Relaxed structures from a DFT study of Fe on La's site in La2O3 (P-3m1)

They can include metastable forms and reference structures, such as a clean host or a free molecule. Learned potentials proposed many of the starting structures, and made any amorphous part.

A periodic cell (FeLa47O72, charge +1, net moment 6 μB), relaxed in r2SCAN:
120
Lattice="0 13.632 0 11.8057 -6.816 0 0 -6.816 -12.2535" pbc="T T T"
O 5.914 -7.962 -11.395
O 9.841 -7.953 -11.362
Fe 1.968 -5.666 -11.382
O 1.968 -1.126 -11.364
O 5.899 -1.137 -11.362
O 9.827 -1.146 -11.395
O 7.839 -4.562 -11.348
O 11.797 -4.503 -11.336
O 3.943 2.313 -11.336
O 7.901 2.254 -11.348
O 1.968 6.065 -11.283
O 0.348 -4.679 -11.222
O 3.587 -4.679 -11.221
La 7.865 -9.096 -10.707
La 11.801 -9.082 -10.712
La 5.834 -5.708 -10.67
La 9.827 -5.667 -10.703
La 3.94 -2.266 -10.712
La 7.876 -2.28 -10.707
La 5.914 1.149 -10.703
La 9.907 1.108 -10.67
La 1.968 1.163 -10.703
La 0.017 4.631 -10.685
La 3.919 4.631 -10.685
O 9.923 -10.279 -9.262
O 5.818 -3.463 -9.262
O 1.968 3.542 -9.26
O 7.856 -6.826 -9.194
O 9.836 -3.4 -9.185
O 0.011 -0.027 -9.212
O 3.924 -0.027 -9.212
O 7.885 -0.01 -9.194
O 5.905 3.416 -9.185
O 4.218 -6.94 -9.057
O 1.967 -3.245 -9.105
O 11.523 -0.124 -9.057
La 9.862 -7.963 -7.7
La 3.963 -4.618 -7.724
La 7.874 -4.564 -7.677
La 11.776 -4.505 -7.699
La 1.968 -1.067 -7.679
La 5.879 -1.147 -7.7
La 9.816 -1.14 -7.662
La 11.778 2.198 -7.724
La 3.965 2.311 -7.699
La 7.867 2.252 -7.677
La 1.968 5.706 -7.74
La 5.925 5.676 -7.662
O 0.027 -2.309 -7.067
O 3.909 -2.309 -7.066
O 1.968 1.177 -7.075
O 1.968 7.959 -7.074
O 5.933 -5.663 -6.967
O 9.848 -5.686 -7.041
O 7.809 -2.31 -7.022
O 5.893 1.13 -7.041
O 9.808 1.153 -6.967
O 0.015 4.537 -7.002
O 3.921 4.537 -7.002
O 7.932 4.506 -7.022
O 9.86 -7.96 -5.261
O 1.968 -1.102 -5.265
O 5.88 -1.144 -5.261
O 1.968 5.711 -5.267
O 3.935 -4.571 -5.247
O 7.887 -4.548 -5.202
O 9.809 -1.141 -5.175
O 0.003 2.276 -5.24
O 3.932 2.276 -5.24
O 7.854 2.268 -5.202
O 5.932 5.675 -5.175
O 0 9.061 -5.247
La 5.907 -5.672 -4.555
La 9.85 -5.695 -4.586
La 0.006 -2.298 -4.616
La 3.929 -2.298 -4.615
La 7.837 -2.282 -4.574
La 5.891 1.121 -4.586
La 9.834 1.144 -4.555
La 1.968 1.157 -4.6
La 7.904 4.534 -4.574
La 0.014 4.566 -4.595
La 3.922 4.566 -4.595
La 1.968 7.951 -4.586
O 11.803 -6.809 -3.078
O 5.859 -3.38 -3.064
O 3.938 0.007 -3.078
O 1.968 3.449 -3.083
O 9.882 3.436 -3.064
O 1.968 10.275 -3.083
O 9.879 -3.446 -3.017
O 7.798 0.006 -3.014
O 5.862 3.37 -3.017
O 0.026 6.8 -3.032
O 3.909 6.8 -3.032
O 7.943 6.822 -3.014
La 11.784 -4.51 -1.644
La 1.968 -1.137 -1.643
La 5.891 -1.13 -1.557
La 9.833 -1.135 -1.557
La 3.957 2.306 -1.644
La 1.968 5.699 -1.55
La 5.908 5.681 -1.557
La 9.85 5.686 -1.557
La 7.91 -4.559 -1.531
La 7.831 2.257 -1.531
La 11.799 2.296 -1.53
La 3.942 9.112 -1.53
O 1.968 1.163 -1.05
O 7.872 -2.283 -0.905
O 11.793 -2.307 -0.859
O 3.873 -2.235 -0.859
O 9.832 1.144 -0.899
O 3.947 4.509 -0.859
O 7.869 4.533 -0.905
O 1.968 7.977 -0.879
O 5.909 7.96 -0.899
O 0.062 11.397 -0.859
O 9.921 -5.644 -0.836
O 5.82 1.172 -0.836

A periodic cell (FeLa47O72, net moment 5 μB), relaxed in r2SCAN:
120
Lattice="0 13.632 0 11.8057 -6.816 0 0 -6.816 -12.2535" pbc="T T T"
O 5.923 -7.964 -11.403
Fe 1.967 -5.674 -11.447
O 1.967 -1.106 -11.408
O 9.817 -1.148 -11.403
O 9.866 -7.97 -11.344
O 0.321 -4.725 -11.334
O 3.613 -4.725 -11.334
O 7.842 -4.566 -11.339
O 11.803 -4.505 -11.345
O 5.874 -1.154 -11.344
O 7.898 2.25 -11.339
O 3.937 2.311 -11.345
O 1.967 6.058 -11.336
La 7.879 -9.098 -10.707
La 5.823 -5.71 -10.687
La 9.841 -5.681 -10.697
La 0.067 -2.32 -10.694
La 3.867 -2.32 -10.694
La 7.861 -2.282 -10.707
La 5.899 1.135 -10.697
La 9.917 1.106 -10.687
La 1.967 1.155 -10.703
La 0.014 4.629 -10.694
La 3.92 4.629 -10.694
O 9.957 -10.296 -9.265
O 5.783 -3.48 -9.265
O 1.967 3.556 -9.278
O 7.853 -6.827 -9.19
O 9.844 -3.395 -9.197
O 0.013 -0.004 -9.202
O 3.922 -0.004 -9.202
O 7.887 -0.011 -9.19
O 5.896 3.421 -9.197
O 4.199 -6.96 -9.087
O 1.967 -3.089 -9.099
O 11.541 -0.144 -9.087
La 9.852 -7.953 -7.698
La 3.922 -4.553 -7.737
La 7.857 -4.568 -7.687
La 11.784 -4.518 -7.694
La 1.967 -1.129 -7.684
La 5.888 -1.137 -7.698
La 9.832 -1.135 -7.677
La 7.883 2.248 -7.687
La 3.956 2.298 -7.694
La 1.967 5.715 -7.75
La 5.908 5.681 -7.677
La 0.012 9.079 -7.737
O 1.967 7.967 -7.075
O 11.779 -9.097 -7.003
O 5.903 -5.652 -6.987
O 9.836 -5.681 -7.041
O 3.961 -2.281 -7.003
O 7.82 -2.312 -7.039
O 5.904 1.135 -7.041
O 1.967 1.211 -7.045
O 9.837 1.164 -6.987
O 0.024 4.534 -7.004
O 3.91 4.534 -7.004
O 7.92 4.504 -7.039
O 1.967 5.721 -5.27
O 9.821 -7.95 -5.248
O 3.924 -4.554 -5.239
O 7.871 -4.551 -5.219
O 11.793 -4.543 -5.226
O 1.967 -1.115 -5.204
O 5.919 -1.134 -5.248
O 9.82 -1.137 -5.199
O 3.947 2.273 -5.226
O 7.869 2.265 -5.219
O 5.92 5.679 -5.199
O 0.011 9.078 -5.239
La 11.79 -9.093 -4.6
La 5.891 -5.672 -4.572
La 9.832 -5.694 -4.584
La 3.951 -2.277 -4.6
La 7.861 -2.284 -4.579
La 5.908 1.122 -4.584
La 9.849 1.144 -4.572
La 1.967 1.16 -4.614
La 7.879 4.532 -4.579
La 0.02 4.565 -4.6
La 3.914 4.565 -4.6
La 1.967 7.963 -4.588
O 11.755 -6.824 -3.082
O 5.883 -3.392 -3.053
O 3.985 -0.008 -3.082
O 9.857 3.424 -3.054
O 1.967 3.461 -3.118
O 9.853 -3.435 -3.031
O 7.832 0.004 -3.017
O 5.887 3.381 -3.031
O 0.016 6.803 -3.038
O 3.918 6.803 -3.038
O 7.908 6.82 -3.017
O 1.967 10.25 -3.048
La 11.77 -4.526 -1.654
La 1.967 -1.161 -1.666
La 3.97 2.29 -1.654
La 5.905 -1.133 -1.563
La 1.967 5.694 -1.565
La 9.835 5.683 -1.563
La 7.887 -4.561 -1.532
La 9.849 -1.143 -1.539
La 7.854 2.255 -1.532
La 11.804 2.291 -1.534
La 5.891 5.673 -1.539
La 3.936 9.107 -1.534
O 1.967 1.144 -1.122
O 9.89 -5.653 -0.86
O 7.883 -2.285 -0.893
O 3.883 -2.238 -0.875
O 9.841 1.135 -0.884
O 5.85 1.163 -0.86
O 0.003 4.492 -0.876
O 3.931 4.492 -0.876
O 7.857 4.531 -0.893
O 1.967 7.976 -0.89
O 5.9 7.951 -0.884
O 0.052 11.394 -0.875
